Relaxed surfaces of SrGa2Se4 (Cccm)

Miller indices refer to the conventional cell with roughly a = 6.2 Å, b = 10.8 Å, c = 10.5 Å. A slab's termination, or an adsorbate's site, needn't be the most stable one. Unless it was free, the lattice is the bulk crystal's, which may come from another functional.

A (011) slab (12 Ga, 24 Se and 6 Sr atoms), relaxed in r2SCAN+rVV10:
42
Lattice="6.2033 0 0 0 15.1571 0 0 0 25.5813" pbc="T T F"
Se 4.423 4.317 7.492
Se 1.264 6.982 7.482
Se 4.882 11.896 7.492
Se 1.838 14.56 7.482
Ga 2.914 5.754 8.713
Ga 0.188 13.333 8.713
Ga 6.012 5.564 8.803
Ga 3.293 13.142 8.803
Sr 3.101 1.871 9.052
Sr 0 9.45 9.052
Se 1.461 4.374 10.123
Se 4.503 6.968 10.104
Se 1.64 11.952 10.123
Se 4.802 14.547 10.104
Se 1.583 0.564 11.496
Se 4.541 3.208 11.511
Se 1.518 8.143 11.496
Se 4.764 10.786 11.511
Ga 0.005 1.959 12.679
Ga 3.097 9.537 12.679
Sr 3.013 5.673 12.791
Sr 0.088 13.251 12.791
Ga 3.097 1.808 12.903
Ga 0.005 9.386 12.903
Se 4.764 0.559 14.07
Se 1.518 3.203 14.085
Se 4.541 8.137 14.07
Se 1.583 10.781 14.085
Se 4.503 4.377 15.477
Se 1.461 6.972 15.458
Se 4.802 11.956 15.477
Se 1.64 14.55 15.458
Sr 0 1.895 16.529
Sr 3.101 9.474 16.529
Ga 6.012 5.782 16.779
Ga 3.293 13.36 16.779
Ga 2.914 5.591 16.868
Ga 0.188 13.17 16.868
Se 1.264 4.363 18.099
Se 4.423 7.028 18.09
Se 1.838 11.942 18.099
Se 4.882 14.607 18.09

A (011) slab (20 Ga, 40 Se and 10 Sr atoms), relaxed in r2SCAN+rVV10 with the first 26 atoms held:
70
Lattice="6.2033 0 0 0 15.1571 0 0 0 33.1597" pbc="T T F"
Ga 3.093 1.8 12.874
Ga 0.008 9.379 12.874
Se 4.742 0.591 14.091
Se 1.551 3.193 14.092
Se 4.563 8.169 14.091
Se 1.551 10.771 14.092
Se 4.653 4.386 15.278
Se 1.64 6.988 15.279
Se 4.653 11.964 15.278
Se 1.461 14.566 15.279
Ga 6.195 5.778 16.496
Ga 3.11 13.357 16.496
Sr 0 1.906 16.58
Sr 3.102 9.484 16.58
Ga 3.11 5.612 16.663
Ga 6.195 13.191 16.663
Se 1.461 4.402 17.88
Se 4.653 7.004 17.881
Se 1.64 11.981 17.88
Se 4.653 14.583 17.881
Se 1.551 0.619 19.068
Se 4.742 3.221 19.069
Se 1.551 8.198 19.068
Se 4.563 10.8 19.069
Ga 3.093 2.011 20.286
Ga 0.008 9.59 20.286
Se 1.269 6.976 7.441
Se 1.832 14.554 7.441
Se 4.426 4.308 7.454
Se 4.879 11.886 7.454
Ga 2.918 5.748 8.673
Ga 0.184 13.326 8.673
Ga 6.019 5.554 8.759
Ga 3.286 13.133 8.759
Sr 3.094 1.865 9.015
Sr 0.008 9.444 9.015
Se 1.467 4.367 10.083
Se 4.513 6.965 10.054
Se 1.635 11.945 10.083
Se 4.792 14.543 10.054
Se 1.564 0.577 11.468
Se 4.555 3.177 11.466
Se 1.537 8.156 11.468
Se 4.75 10.756 11.466
Ga 0.007 1.965 12.696
Sr 3.067 5.668 12.691
Ga 3.095 9.543 12.696
Sr 0.034 13.246 12.691
Ga 0.007 1.847 20.463
Sr 0.034 5.723 20.468
Ga 3.095 9.425 20.463
Sr 3.067 13.301 20.468
Se 4.555 0.635 21.694
Se 1.564 3.235 21.692
Se 4.75 8.213 21.694
Se 1.537 10.813 21.692
Se 4.792 4.425 23.105
Se 1.635 7.023 23.077
Se 4.513 12.004 23.105
Se 1.467 14.602 23.077
Sr 3.094 1.946 24.144
Sr 0.008 9.525 24.144
Ga 3.286 5.836 24.401
Ga 6.019 13.415 24.401
Ga 0.184 5.643 24.487
Ga 2.918 13.221 24.487
Se 1.832 4.415 25.719
Se 4.879 7.083 25.706
Se 1.269 11.993 25.719
Se 4.426 14.661 25.706
